Relaxed structures from a DFT study of W on S's site in free-standing monolayer WS2 (2H) under 2% biaxial tension

They can include metastable forms and reference structures, such as a clean host or a free molecule. Learned potentials proposed many of the starting structures, and made any amorphous part.

A slab (S71W37, charge +1, net moment 1 μB), relaxed in HSE06:
108
Lattice="19.3326 0 0 -9.6663 16.7425 0 0 0 19" pbc="T T F"
S -0.001 1.86 7.794
S 16.034 1.829 7.872
S -1.595 4.744 7.865
S -7.967 15.779 7.865
S 7.99 15.762 7.871
S 3.2 1.875 7.961
S 6.433 1.87 7.995
S 9.658 1.867 8
S 12.877 1.876 7.983
S 1.613 4.624 7.962
S 4.827 4.647 7.996
S 8.046 4.65 8.005
S 11.266 4.651 7.995
S 14.484 4.65 7.958
S 3.225 7.426 7.995
S 6.439 7.433 8.005
S 9.657 7.436 7.999
S 12.88 7.44 7.985
S -3.229 7.458 7.963
S 0.014 7.47 7.961
S -4.834 10.231 7.979
S -1.607 10.24 7.978
S 1.619 10.234 7.989
S 4.835 10.22 8
S 8.05 10.221 7.995
S 11.273 10.224 7.985
S -6.433 13.007 7.963
S -3.212 13.021 7.978
S 0.004 13.024 7.987
S 3.22 13.011 7.987
S 6.452 13.004 7.983
S 9.658 13.008 7.959
S -4.801 15.81 7.961
S -1.604 15.817 7.988
S 1.601 15.815 7.987
S 4.788 15.786 7.95
W 17.701 2.796 9.296
W 9.661 16.722 9.296
W 6.428 16.733 9.437
W 3.232 0.01 9.466
W 6.445 0.002 9.521
W 9.665 0.004 9.532
W 12.887 0.005 9.513
W 1.509 2.731 9.483
W 4.803 2.789 9.525
W 8.044 2.791 9.54
W 11.276 2.794 9.534
W 14.522 2.794 9.492
W -3.219 5.575 9.471
W 0.013 5.584 9.466
W 3.206 5.555 9.525
W 6.434 5.575 9.543
W 9.661 5.58 9.54
W 12.89 5.578 9.52
W -4.833 8.37 9.515
W -1.609 8.372 9.504
W 1.613 8.37 9.521
W 4.828 8.361 9.54
W 8.052 8.367 9.54
W 11.274 8.369 9.528
W -6.445 11.162 9.515
W -3.221 11.162 9.516
W 0.003 11.162 9.523
W 3.225 11.158 9.532
W 6.447 11.159 9.534
W 9.665 11.164 9.52
W 4.837 13.948 9.513
W -8.058 13.958 9.471
W -4.831 13.953 9.504
W -1.609 13.954 9.523
W 1.614 13.953 9.526
W 8.07 13.97 9.492
S 3.137 1.84 11.03
S 16.239 1.817 11.012
S 12.918 1.868 11.049
S -1.57 4.587 10.95
S 1.551 4.586 11.03
S 14.526 4.649 11.034
S -3.213 7.42 11.033
S -0.004 7.425 11.034
S -6.458 13.04 11.033
S 6.465 13.043 11.049
S 9.679 13.045 11.034
S -4.848 15.816 11.033
S 4.846 15.82 11.025
S -8.09 15.881 10.95
S 8.082 15.946 11.012
S 6.417 1.857 11.066
S 9.664 1.861 11.073
S 4.809 4.636 11.072
S 8.048 4.648 11.08
S 11.284 4.652 11.07
S 3.206 7.419 11.066
S 6.438 7.436 11.08
S 9.668 7.442 11.075
S 12.894 7.439 11.058
S -4.833 10.231 11.053
S -1.612 10.225 11.052
S 1.609 10.228 11.064
S 4.833 10.228 11.073
S 8.06 10.237 11.07
S 11.279 10.237 11.058
S -3.228 13.023 11.052
S 0.001 13.022 11.062
S 3.23 13.026 11.062
S -1.615 15.812 11.064
S 1.618 15.817 11.062
W -0.514 1.562 11.206

A slab (S71W37, net moment 2 μB), relaxed in HSE06:
108
Lattice="19.3326 0 0 -9.6663 16.7425 0 0 0 19" pbc="T T F"
S -0.019 1.849 7.783
S 3.281 1.813 7.831
S 1.6 4.723 7.831
S 16.089 1.844 7.878
S 6.453 1.862 7.918
S 9.668 1.861 7.934
S 12.887 1.861 7.929
S 4.828 4.648 7.913
S 8.05 4.648 7.934
S 11.27 4.647 7.933
S 14.488 4.648 7.913
S -1.626 4.683 7.858
S -3.235 7.449 7.908
S 3.228 7.446 7.919
S 6.44 7.438 7.935
S 9.658 7.436 7.935
S 12.879 7.438 7.926
S -0.007 7.484 7.889
S -4.838 10.229 7.919
S -1.613 10.243 7.914
S 1.616 10.242 7.922
S 4.835 10.232 7.935
S 8.049 10.227 7.934
S 11.27 10.225 7.926
S -6.444 13.007 7.908
S -3.213 13.014 7.914
S 0.006 13.025 7.924
S 3.224 13.022 7.931
S 6.445 13.02 7.93
S 9.659 13.014 7.914
S -8.035 15.784 7.861
S -4.8 15.785 7.889
S -1.599 15.811 7.921
S 1.612 15.813 7.931
S 4.822 15.805 7.919
S 8.032 15.803 7.88
W 1.603 2.785 9.277
W 0.017 0.025 9.371
W 16.114 0.002 9.433
W -1.583 2.794 9.367
W 4.815 2.777 9.433
W 14.513 2.79 9.448
W -0.02 5.603 9.395
W 3.201 5.57 9.434
W 16.108 5.581 9.433
W -1.618 8.379 9.442
W 1.607 8.375 9.448
W -4.829 13.942 9.443
W 11.276 13.95 9.434
W 8.062 13.964 9.45
W -6.435 16.714 9.396
W -3.22 16.736 9.448
W 9.668 -0.001 9.468
W 12.891 0.001 9.465
W 8.05 2.787 9.469
W 11.279 2.789 9.471
W 6.431 5.573 9.466
W 9.66 5.577 9.473
W 12.887 5.578 9.462
W 4.827 8.368 9.469
W 8.049 8.367 9.473
W 11.272 8.368 9.467
W 14.496 8.37 9.456
W -3.224 11.16 9.455
W 0 11.164 9.459
W 3.222 11.163 9.468
W 6.444 11.164 9.472
W 9.663 11.161 9.463
W 12.886 11.159 9.457
W -1.609 13.95 9.459
W 1.613 13.953 9.467
W 4.836 13.954 9.465
S 3.124 1.822 10.918
S -1.581 4.62 10.94
S 1.526 4.582 10.918
S -8.066 15.853 10.942
S 6.418 1.853 10.987
S 9.664 1.858 11.007
S 12.908 1.863 10.999
S 16.185 1.861 10.959
S 4.801 4.631 10.982
S 8.043 4.645 11.006
S 11.279 4.649 11.006
S 14.513 4.648 10.986
S -3.219 7.433 10.981
S -0.01 7.436 10.965
S 3.203 7.421 10.987
S 6.433 7.432 11.007
S 9.663 7.439 11.009
S 12.89 7.439 10.999
S -4.835 10.23 10.994
S -1.614 10.229 10.991
S 1.607 10.227 10.996
S 4.83 10.23 11.007
S 8.055 10.233 11.007
S 11.276 10.233 10.999
S -6.449 13.029 10.982
S -3.225 13.02 10.991
S -0.002 13.021 10.999
S 3.225 13.024 11.005
S 6.456 13.037 11
S 9.671 13.035 10.987
S -4.841 15.806 10.966
S -1.617 15.81 10.996
S 1.614 15.813 11.005
S 4.847 15.82 10.992
S 8.094 15.877 10.961
W 0.189 1.977 11.217

A slab (S71W37, net moment 2 μB), relaxed in HSE06:
108
Lattice="19.3326 0 0 -9.6663 16.7425 0 0 0 19" pbc="T T F"
S 16.053 1.83 7.844
S 0.006 1.864 7.783
S 7.999 15.777 7.843
S 3.242 1.855 7.869
S 6.447 1.861 7.913
S 9.66 1.861 7.922
S 12.869 1.862 7.908
S -1.603 4.693 7.855
S 1.616 4.67 7.87
S 4.839 4.654 7.908
S 8.058 4.652 7.926
S 11.276 4.653 7.928
S 14.498 4.652 7.913
S -3.23 7.436 7.927
S 3.225 7.443 7.914
S 6.447 7.442 7.926
S 9.668 7.442 7.933
S 12.887 7.441 7.935
S -0.001 7.463 7.903
S -4.84 10.227 7.937
S -1.621 10.23 7.926
S 1.605 10.232 7.919
S 4.83 10.225 7.922
S 8.056 10.229 7.928
S 11.277 10.231 7.935
S -6.452 13.017 7.926
S -3.227 13.014 7.926
S -0.011 13.015 7.921
S 3.205 13.007 7.913
S 6.436 13.004 7.909
S 9.667 13.02 7.913
S -8.013 15.797 7.853
S -4.814 15.8 7.902
S -1.613 15.807 7.919
S 1.59 15.805 7.913
S 4.785 15.785 7.883
W 19.314 0.013 9.319
W 17.724 2.767 9.322
W 3.232 0.009 9.413
W 1.585 2.775 9.375
W 4.825 2.792 9.436
W 14.498 2.781 9.43
W -3.208 5.561 9.444
W 0.012 5.584 9.414
W 3.219 5.572 9.436
W 4.82 13.942 9.44
W -8.065 13.974 9.443
W 8.047 13.956 9.43
W 3.206 16.736 9.44
W 6.413 16.725 9.39
W 6.442 -0.001 9.45
W 8.05 2.789 9.459
W 11.273 2.787 9.459
W 6.442 5.58 9.458
W 9.666 5.58 9.467
W 12.892 5.575 9.464
W -1.612 8.366 9.457
W 1.61 8.369 9.451
W 4.83 8.367 9.46
W 8.054 8.371 9.467
W 11.276 8.371 9.473
W 14.5 8.364 9.472
W -3.227 11.158 9.468
W -0.006 11.157 9.46
W 3.216 11.156 9.457
W 6.439 11.159 9.459
W 9.663 11.168 9.464
W 12.883 11.165 9.472
W -1.617 13.949 9.46
W 1.601 13.946 9.454
W -4.838 13.953 9.456
W -0.008 16.74 9.457
S 16.164 1.827 10.926
S 3.165 1.86 10.948
S -1.544 4.573 10.942
S 1.583 4.601 10.949
S -8.088 15.91 10.941
S 8.054 15.877 10.926
S 6.426 1.861 10.986
S 9.661 1.857 10.996
S 12.897 1.852 10.98
S 4.82 4.643 10.982
S 8.049 4.648 10.999
S 11.28 4.644 11.001
S 14.516 4.631 10.983
S -3.211 7.415 10.995
S 0.003 7.425 10.978
S 3.214 7.424 10.987
S 6.439 7.437 10.999
S 9.663 7.439 11.007
S 12.89 7.432 11.007
S -4.836 10.23 11.008
S -1.613 10.223 11
S 1.607 10.224 10.994
S 4.828 10.228 10.996
S 8.051 10.237 11.001
S 11.271 10.237 11.007
S -6.461 13.045 10.994
S -3.23 13.024 10.999
S -0.005 13.019 10.996
S 3.217 13.019 10.989
S 6.442 13.033 10.98
S 9.658 13.047 10.983
S -4.845 15.823 10.978
S -1.619 15.812 10.994
S 1.606 15.809 10.989
S 4.826 15.808 10.959
W -0.159 1.762 11.217

A slab (S71W37, charge -1, net moment 3 μB), relaxed in HSE06:
108
Lattice="19.3326 0 0 -9.6663 16.7425 0 0 0 19" pbc="T T F"
S 3.255 1.841 7.804
S 16.075 1.842 7.804
S -0.001 1.861 7.794
S -1.613 4.691 7.803
S 1.61 4.691 7.803
S 4.836 4.654 7.845
S 14.493 4.654 7.845
S -3.227 7.452 7.85
S -0.002 7.467 7.839
S 3.224 7.452 7.849
S 9.665 13.018 7.846
S -8.022 15.793 7.805
S -4.813 15.8 7.842
S 4.81 15.801 7.84
S 8.02 15.793 7.804
S 6.452 1.859 7.852
S 9.664 1.859 7.861
S 12.877 1.859 7.85
S 8.055 4.651 7.86
S 11.274 4.651 7.86
S 6.443 7.444 7.859
S 9.665 7.442 7.863
S 12.886 7.444 7.86
S -4.834 10.234 7.861
S -1.613 10.24 7.857
S 1.609 10.24 7.856
S 4.83 10.233 7.86
S 8.052 10.231 7.86
S 11.277 10.232 7.86
S -6.439 13.016 7.852
S -3.218 13.02 7.859
S -0.002 13.023 7.861
S 3.214 13.019 7.857
S 6.436 13.016 7.85
S -1.607 15.81 7.859
S 1.603 15.81 7.858
W 1.622 2.798 9.309
W 17.708 2.798 9.309
W 9.665 16.729 9.31
W 9.665 -0.001 9.398
W 4.831 2.788 9.373
W 8.053 2.789 9.396
W 11.276 2.789 9.395
W 14.498 2.788 9.372
W -3.221 5.584 9.372
W -0.001 5.595 9.356
W 3.217 5.584 9.372
W 6.441 5.581 9.391
W 9.665 5.581 9.398
W 12.888 5.581 9.391
W -4.833 8.373 9.395
W -1.613 8.378 9.387
W 1.609 8.378 9.387
W 4.829 8.373 9.395
W 8.053 8.373 9.398
W 11.276 8.373 9.398
W -6.444 11.164 9.396
W -3.222 11.164 9.398
W -0.002 11.164 9.397
W 3.219 11.164 9.396
W 6.441 11.164 9.395
W 9.665 11.164 9.392
W -8.054 13.955 9.374
W -4.83 13.95 9.39
W -1.611 13.952 9.398
W 1.608 13.952 9.397
W 4.827 13.95 9.388
W 8.05 13.955 9.373
W -6.434 16.736 9.358
W -3.219 16.741 9.39
W 3.216 16.741 9.388
W 6.431 16.737 9.357
S 3.17 1.857 10.887
S 6.431 1.861 10.925
S 9.665 1.86 10.934
S 12.899 1.86 10.924
S 16.159 1.857 10.886
S -1.583 4.611 10.886
S 1.58 4.611 10.886
S 4.82 4.645 10.915
S 14.51 4.645 10.914
S 8.05 4.651 10.932
S 11.28 4.65 10.931
S -3.217 7.432 10.923
S -0.001 7.437 10.914
S 3.214 7.433 10.923
S 6.439 7.44 10.931
S 9.664 7.442 10.934
S 12.89 7.439 10.931
S -4.834 10.233 10.934
S -1.612 10.23 10.932
S 1.609 10.231 10.931
S 4.83 10.233 10.932
S 8.054 10.237 10.931
S 11.275 10.236 10.932
S -6.451 13.033 10.925
S -3.224 13.024 10.934
S -0.001 13.022 10.935
S 3.222 13.024 10.932
S 6.447 13.033 10.923
S 9.664 13.036 10.915
S -4.839 15.816 10.917
S -1.614 15.813 10.934
S 1.611 15.813 10.933
S 4.836 15.816 10.915
S -8.078 15.86 10.888
S 8.075 15.86 10.887
W 0 1.86 11.206

A slab (S71W37, charge +2), relaxed in r2SCAN+rVV10:
108
Lattice="19.4003 0 0 -9.7001 16.8011 0 0 0 19" pbc="T T F"
S -0.009 1.862 7.837
S 16.088 1.825 7.942
S -1.6 4.789 7.911
S -7.968 15.82 7.91
S 8.007 15.819 7.941
S 3.202 1.877 8.049
S 1.609 4.634 8.049
S 14.525 4.668 8.014
S -3.244 7.498 8.016
S 0.018 7.514 8.026
S 12.918 7.467 8.04
S -4.847 10.269 8.033
S -1.606 10.286 8.04
S 11.309 10.254 8.039
S -6.445 13.043 8.016
S 9.689 13.044 8.013
S -3.211 13.067 8.04
S 4.818 15.849 8.043
S -4.8 15.86 8.026
S 6.455 1.877 8.071
S 9.691 1.874 8.075
S 12.918 1.881 8.057
S 4.833 4.657 8.075
S 8.066 4.663 8.077
S 11.296 4.664 8.06
S 3.236 7.451 8.071
S 6.455 7.453 8.076
S 9.683 7.457 8.061
S 1.632 10.278 8.062
S 4.851 10.255 8.074
S 8.071 10.25 8.059
S 6.471 13.047 8.056
S 0.015 13.076 8.061
S 3.24 13.065 8.069
S -1.599 15.876 8.062
S 1.618 15.875 8.069
W 17.747 2.85 9.34
W 9.725 16.743 9.338
W -3.238 5.607 9.526
W 0.004 5.622 9.534
W -8.08 13.993 9.525
W -6.446 16.794 9.533
W 6.461 16.798 9.535
W 6.474 0 9.599
W 9.705 0.007 9.615
W 12.94 0.011 9.603
W 1.48 2.721 9.585
W 4.815 2.79 9.607
W 8.071 2.801 9.62
W 11.313 2.806 9.612
W 14.569 2.812 9.563
W 3.207 5.575 9.607
W 6.449 5.59 9.622
W 9.69 5.598 9.612
W 12.928 5.602 9.583
W -1.618 8.411 9.569
W 1.62 8.406 9.599
W 4.844 8.389 9.62
W 8.076 8.392 9.612
W 11.309 8.396 9.591
W 14.544 8.404 9.574
W -3.231 11.202 9.582
W 0.007 11.207 9.599
W 3.242 11.201 9.614
W 6.47 11.194 9.611
W 9.699 11.195 9.582
W 12.934 11.194 9.574
W -4.841 13.994 9.569
W -1.608 14.004 9.599
W 1.627 14.007 9.611
W 4.863 14.001 9.602
W 8.103 14.011 9.562
S -1.593 4.63 11.014
S -8.104 15.908 11.013
W -0.537 1.554 11.141
S 3.148 1.824 11.115
S 12.965 1.886 11.134
S 16.287 1.853 11.102
S 1.537 4.614 11.115
S 11.322 4.675 11.147
S 14.571 4.678 11.101
S -3.232 7.454 11.098
S -0.012 7.465 11.109
S 12.936 7.468 11.125
S -4.852 10.266 11.121
S -1.62 10.265 11.127
S 1.616 10.268 11.149
S 8.093 10.268 11.146
S 11.319 10.269 11.125
S -6.478 13.075 11.098
S -3.237 13.065 11.127
S 0.004 13.07 11.147
S 6.499 13.084 11.133
S 9.72 13.08 11.1
S -4.858 15.859 11.109
S -1.616 15.867 11.149
S 4.872 15.88 11.125
S 8.132 15.976 11.1
S 6.44 1.859 11.151
S 9.698 1.872 11.16
S 4.817 4.648 11.159
S 8.073 4.665 11.163
S 3.213 7.447 11.151
S 6.46 7.459 11.163
S 9.7 7.467 11.15
S 4.854 10.263 11.159
S 3.248 13.073 11.153
S 1.629 15.877 11.153

A slab (S71W37, charge +2), relaxed in rev-vdW-DF2:
108
Lattice="19.4202 0 0 -9.7101 16.8184 0 0 0 19" pbc="T T F"
S 0 1.868 7.849
S 3.285 1.831 7.969
S 16.135 1.831 7.968
S 6.491 1.869 8.017
S 9.71 1.87 8.025
S 12.928 1.869 8.017
S -1.61 4.732 7.968
S 1.61 4.732 7.969
S 4.86 4.674 8.009
S 8.095 4.674 8.021
S 11.324 4.674 8.021
S 14.56 4.674 8.009
S -3.247 7.49 8.016
S 0 7.527 8.006
S 3.246 7.49 8.016
S 6.477 7.477 8.021
S 9.71 7.474 8.022
S 12.943 7.477 8.021
S -4.857 10.277 8.024
S -1.621 10.289 8.024
S 1.621 10.289 8.024
S 4.856 10.277 8.024
S 8.092 10.273 8.021
S 11.328 10.273 8.021
S -6.465 13.065 8.016
S -3.228 13.072 8.024
S 0 13.081 8.028
S 3.227 13.072 8.024
S 6.465 13.064 8.016
S 9.71 13.075 8.009
S -8.035 15.86 7.968
S -4.81 15.857 8.006
S -1.607 15.88 8.024
S 1.606 15.88 8.024
S 4.809 15.857 8.006
S 8.034 15.86 7.968
W 0 0.01 9.468
W -1.609 2.797 9.468
W 1.608 2.797 9.47
W 0 5.644 9.53
W -6.441 16.799 9.53
W 6.44 16.799 9.529
W 6.485 -0.001 9.574
W 9.71 0.002 9.583
W 12.934 -0.001 9.574
W 4.857 2.798 9.554
W 8.095 2.807 9.579
W 11.325 2.807 9.579
W 14.563 2.798 9.554
W -3.234 5.609 9.554
W 3.234 5.609 9.554
W 6.473 5.606 9.572
W 9.71 5.608 9.578
W 12.946 5.606 9.572
W -1.625 8.42 9.574
W 1.624 8.42 9.574
W 4.86 8.41 9.578
W 8.094 8.407 9.578
W 11.326 8.407 9.578
W 14.56 8.41 9.578
W -3.24 11.21 9.583
W 0 11.214 9.583
W 3.239 11.21 9.583
W 6.475 11.207 9.578
W 9.71 11.212 9.572
W 12.945 11.207 9.578
W -8.087 14.016 9.553
W -4.849 14.004 9.574
W -1.617 14.014 9.583
W 1.616 14.014 9.583
W 4.848 14.004 9.573
W 8.087 14.015 9.553
S 3.209 1.848 11.081
S 16.212 1.848 11.08
S 6.467 1.872 11.124
S 9.71 1.873 11.137
S 12.952 1.872 11.124
S -1.587 4.657 11.08
S 1.587 4.657 11.081
S 4.847 4.667 11.115
S 8.089 4.675 11.133
S 11.33 4.675 11.133
S 14.573 4.667 11.115
S -3.237 7.468 11.124
S 0 7.485 11.115
S 3.237 7.468 11.124
S 6.475 7.471 11.132
S 9.71 7.475 11.135
S 12.944 7.471 11.133
S -4.86 10.275 11.137
S -1.621 10.279 11.137
S 1.62 10.279 11.137
S 4.859 10.275 11.137
S 8.096 10.277 11.132
S 11.324 10.278 11.132
S -6.48 13.084 11.124
S -3.237 13.078 11.137
S 0 13.081 11.14
S 3.237 13.078 11.137
S 6.479 13.084 11.124
S 9.71 13.089 11.114
S -8.089 15.918 11.08
S -4.847 15.878 11.115
S -1.616 15.885 11.138
S 1.616 15.885 11.138
S 4.846 15.878 11.115
S 8.088 15.918 11.08
W -0.002 1.867 11.151

A slab (S71W37, charge +1, net moment 1 μB), relaxed in rev-vdW-DF2:
108
Lattice="19.4202 0 0 -9.7101 16.8184 0 0 0 19" pbc="T T F"
S 0.005 1.872 7.795
S 16.108 1.833 7.88
S -1.6 4.767 7.876
S 8.023 15.836 7.88
S -8 15.852 7.876
S 3.221 1.882 7.967
S 6.466 1.878 7.999
S 9.702 1.876 8.005
S 12.932 1.882 7.986
S 1.622 4.652 7.967
S 4.852 4.67 8
S 8.085 4.672 8.009
S 11.318 4.673 7.999
S 14.553 4.672 7.963
S -3.243 7.493 7.971
S 0.015 7.507 7.969
S 3.241 7.464 7.999
S 6.471 7.469 8.008
S 9.703 7.471 8.003
S 12.94 7.475 7.99
S -4.855 10.278 7.987
S -1.614 10.288 7.986
S 1.626 10.282 7.996
S 4.857 10.268 8.005
S 8.087 10.269 7.999
S 11.325 10.272 7.99
S -6.461 13.067 7.971
S -3.226 13.079 7.986
S 0.003 13.083 7.995
S 3.231 13.069 7.993
S 6.477 13.061 7.986
S 9.704 13.07 7.963
S -4.819 15.881 7.969
S -1.611 15.889 7.996
S 1.605 15.885 7.993
S 4.803 15.854 7.953
W 17.789 2.807 9.323
W 9.706 16.805 9.322
W 3.251 0.01 9.49
W 6.476 0.003 9.545
W 12.942 0.004 9.534
W 1.524 2.749 9.511
W 4.83 2.802 9.545
W 14.585 2.802 9.511
W -3.23 5.601 9.493
W 0.015 5.614 9.49
W 3.224 5.586 9.545
W 12.949 5.604 9.541
W -4.855 8.408 9.539
W -1.616 8.412 9.529
W 1.623 8.41 9.545
W -6.474 11.213 9.539
W -3.236 11.213 9.542
W 0.003 11.213 9.548
W 9.709 11.215 9.541
W -8.093 14.024 9.493
W -4.852 14.016 9.529
W -1.616 14.017 9.548
W 1.62 14.016 9.549
W 4.856 14.009 9.534
W 8.101 14.033 9.511
W 6.449 16.804 9.458
W 9.709 0.004 9.555
W 8.083 2.805 9.561
W 11.327 2.807 9.555
W 6.466 5.602 9.562
W 9.707 5.606 9.56
W 4.852 8.401 9.561
W 8.09 8.406 9.56
W 11.326 8.408 9.55
W 3.24 11.209 9.555
W 6.476 11.209 9.555
S 16.301 1.827 11.039
S -1.576 4.611 10.991
S -8.123 15.952 10.991
S 8.115 16.007 11.039
S 3.16 1.853 11.071
S 6.45 1.867 11.105
S 9.709 1.871 11.112
S 12.975 1.875 11.086
S 1.567 4.613 11.071
S 4.835 4.66 11.108
S 8.086 4.671 11.117
S 11.337 4.674 11.107
S 14.592 4.666 11.07
S -3.227 7.453 11.073
S -0.002 7.462 11.075
S 3.224 7.455 11.105
S 6.47 7.471 11.117
S 9.712 7.476 11.113
S 12.953 7.472 11.097
S -4.856 10.278 11.094
S -1.619 10.273 11.095
S 1.618 10.275 11.105
S 4.856 10.275 11.111
S 8.098 10.284 11.107
S 11.329 10.285 11.097
S -6.488 13.1 11.073
S -3.242 13.083 11.094
S 0.001 13.082 11.103
S 3.244 13.084 11.101
S 6.493 13.102 11.086
S 9.718 13.107 11.07
S -4.868 15.889 11.074
S -1.621 15.885 11.105
S 1.624 15.889 11.101
S 4.863 15.889 11.063
W -0.447 1.609 11.205

A slab (S71W37, net moment 2 μB), relaxed in rev-vdW-DF2:
108
Lattice="19.4202 0 0 -9.7101 16.8184 0 0 0 19" pbc="T T F"
S 16.13 1.828 7.85
S 0.013 1.863 7.784
S -1.608 4.738 7.849
S 3.257 1.855 7.883
S 6.476 1.872 7.931
S 9.707 1.872 7.938
S 12.936 1.872 7.924
S 1.628 4.704 7.874
S 4.862 4.672 7.919
S 8.096 4.672 7.939
S 11.33 4.672 7.939
S 14.568 4.67 7.918
S -3.245 7.483 7.924
S 0.004 7.521 7.894
S 3.246 7.485 7.916
S 6.479 7.474 7.934
S 9.714 7.473 7.942
S 12.948 7.474 7.939
S -4.859 10.279 7.938
S -1.625 10.29 7.925
S 1.619 10.291 7.921
S 4.857 10.276 7.928
S 8.096 10.274 7.934
S 11.331 10.275 7.939
S -6.475 13.078 7.931
S -3.238 13.08 7.932
S -0.006 13.084 7.928
S 3.225 13.073 7.921
S 6.469 13.067 7.916
S 9.713 13.076 7.919
S -8.065 15.874 7.88
S -4.837 15.875 7.915
S -1.618 15.886 7.931
S 1.604 15.883 7.925
S 4.815 15.857 7.894
S 8.065 15.858 7.872
W -1.602 2.794 9.327
W -0.011 0.034 9.393
W 1.582 2.795 9.398
W 0.015 5.638 9.424
W -6.466 16.816 9.448
W 6.452 16.79 9.423
W 6.472 0.001 9.481
W 9.707 0.001 9.487
W 4.842 2.802 9.467
W 8.089 2.804 9.492
W 11.33 2.802 9.49
W 14.58 2.791 9.456
W -3.219 5.599 9.456
W 3.235 5.608 9.457
W 6.472 5.605 9.485
W 9.713 5.605 9.495
W 12.956 5.601 9.487
W -4.853 8.408 9.49
W -1.617 8.417 9.47
W 1.622 8.42 9.467
W 4.856 8.41 9.482
W 8.094 8.409 9.491
W 11.331 8.408 9.495
W -6.475 11.216 9.492
W -3.239 11.215 9.487
W -0.002 11.216 9.48
W 3.236 11.212 9.479
W 6.473 11.211 9.482
W 9.711 11.215 9.485
W -8.098 14.03 9.466
W -4.856 14.017 9.481
W -1.621 14.017 9.485
W 1.614 14.015 9.48
W 4.847 14.006 9.466
W 8.088 14.016 9.456
W 3.23 16.813 9.469
S 16.27 1.829 10.964
S 3.168 1.862 10.995
S 6.454 1.871 11.034
S 9.71 1.868 11.043
S 12.969 1.863 11.025
S -1.541 4.616 10.963
S 1.581 4.641 10.982
S 4.838 4.667 11.024
S 8.088 4.672 11.044
S 11.338 4.669 11.044
S 14.595 4.655 11.02
S -3.22 7.458 11.025
S 0.006 7.478 11.009
S 3.229 7.467 11.023
S 6.469 7.473 11.04
S 9.711 7.475 11.048
S 12.955 7.469 11.044
S -4.854 10.279 11.044
S -1.617 10.277 11.034
S 1.618 10.278 11.031
S 4.853 10.278 11.035
S 8.091 10.283 11.04
S 11.327 10.283 11.045
S -6.485 13.099 11.034
S -3.24 13.084 11.039
S -0.001 13.081 11.036
S 3.236 13.08 11.031
S 6.476 13.091 11.023
S 9.706 13.1 11.024
S -4.864 15.89 11.025
S -1.623 15.886 11.039
S 1.619 15.883 11.034
S 4.854 15.877 11.008
S 8.099 15.933 10.98
S -8.119 15.951 10.994
W -0.147 1.938 11.216

A slab (S71W37, charge -1, net moment 3 μB), relaxed in rev-vdW-DF2:
108
Lattice="19.4202 0 0 -9.7101 16.8184 0 0 0 19" pbc="T T F"
S 0 1.868 7.796
S 3.265 1.851 7.83
S 16.156 1.85 7.832
S -1.617 4.705 7.831
S 1.617 4.705 7.831
S -8.063 15.869 7.832
S 8.062 15.868 7.833
S 6.483 1.866 7.869
S 9.711 1.867 7.878
S 12.939 1.866 7.871
S 4.857 4.674 7.864
S 8.093 4.671 7.877
S 11.328 4.671 7.877
S 14.563 4.672 7.865
S -3.238 7.484 7.87
S 0 7.501 7.859
S 3.239 7.484 7.869
S 6.473 7.477 7.877
S 9.711 7.475 7.88
S 12.947 7.477 7.878
S -4.853 10.279 7.878
S -1.618 10.285 7.875
S 1.618 10.285 7.875
S 4.854 10.279 7.878
S 8.09 10.278 7.878
S 11.33 10.278 7.878
S -6.467 13.075 7.871
S -3.231 13.078 7.875
S 0 13.081 7.877
S 3.231 13.078 7.876
S 6.467 13.075 7.871
S 9.71 13.079 7.866
S -4.833 15.871 7.858
S -1.612 15.88 7.874
S 1.613 15.88 7.875
S 4.833 15.871 7.86
W 0 0.008 9.363
W -1.611 2.799 9.362
W 1.612 2.799 9.361
W 4.856 2.8 9.408
W 8.092 2.801 9.429
W 11.329 2.801 9.429
W 14.565 2.799 9.411
W -3.234 5.608 9.41
W 0 5.625 9.397
W 3.234 5.609 9.409
W 6.472 5.606 9.424
W 9.71 5.605 9.431
W 12.949 5.605 9.426
W -4.852 8.41 9.43
W -1.617 8.416 9.423
W 1.618 8.416 9.423
W 4.853 8.41 9.429
W 8.091 8.41 9.431
W 11.33 8.41 9.432
W -6.471 11.214 9.43
W -3.234 11.214 9.431
W 0 11.214 9.431
W 3.235 11.214 9.431
W 6.472 11.214 9.43
W 9.71 11.214 9.427
W -8.088 14.017 9.411
W -4.849 14.013 9.423
W -1.616 14.014 9.431
W 1.617 14.014 9.431
W 4.849 14.012 9.425
W 8.088 14.017 9.412
W -6.457 16.81 9.397
W -3.231 16.815 9.422
W 0 16.816 9.431
W 3.231 16.814 9.424
W 6.457 16.809 9.399
S 3.189 1.861 10.943
S 16.233 1.86 10.946
S -1.586 4.634 10.945
S 1.587 4.634 10.944
S -8.108 15.932 10.945
S 8.109 15.931 10.946
S 6.463 1.867 10.975
S 9.71 1.868 10.983
S 12.957 1.867 10.976
S 4.844 4.666 10.967
S 8.088 4.67 10.981
S 11.332 4.67 10.981
S 14.576 4.665 10.968
S -3.229 7.466 10.976
S 0 7.475 10.97
S 3.23 7.466 10.975
S 6.47 7.472 10.981
S 9.71 7.475 10.983
S 12.95 7.472 10.982
S -4.853 10.278 10.983
S -1.617 10.278 10.983
S 1.618 10.278 10.983
S 4.854 10.278 10.983
S 8.092 10.281 10.982
S 11.328 10.282 10.982
S -6.477 13.091 10.976
S -3.236 13.082 10.983
S 0 13.081 10.985
S 3.236 13.081 10.984
S 6.477 13.091 10.977
S 9.711 13.094 10.969
S -4.854 15.884 10.969
S -1.619 15.884 10.983
S 1.618 15.883 10.984
S 4.854 15.884 10.971
W 0.001 1.869 11.204
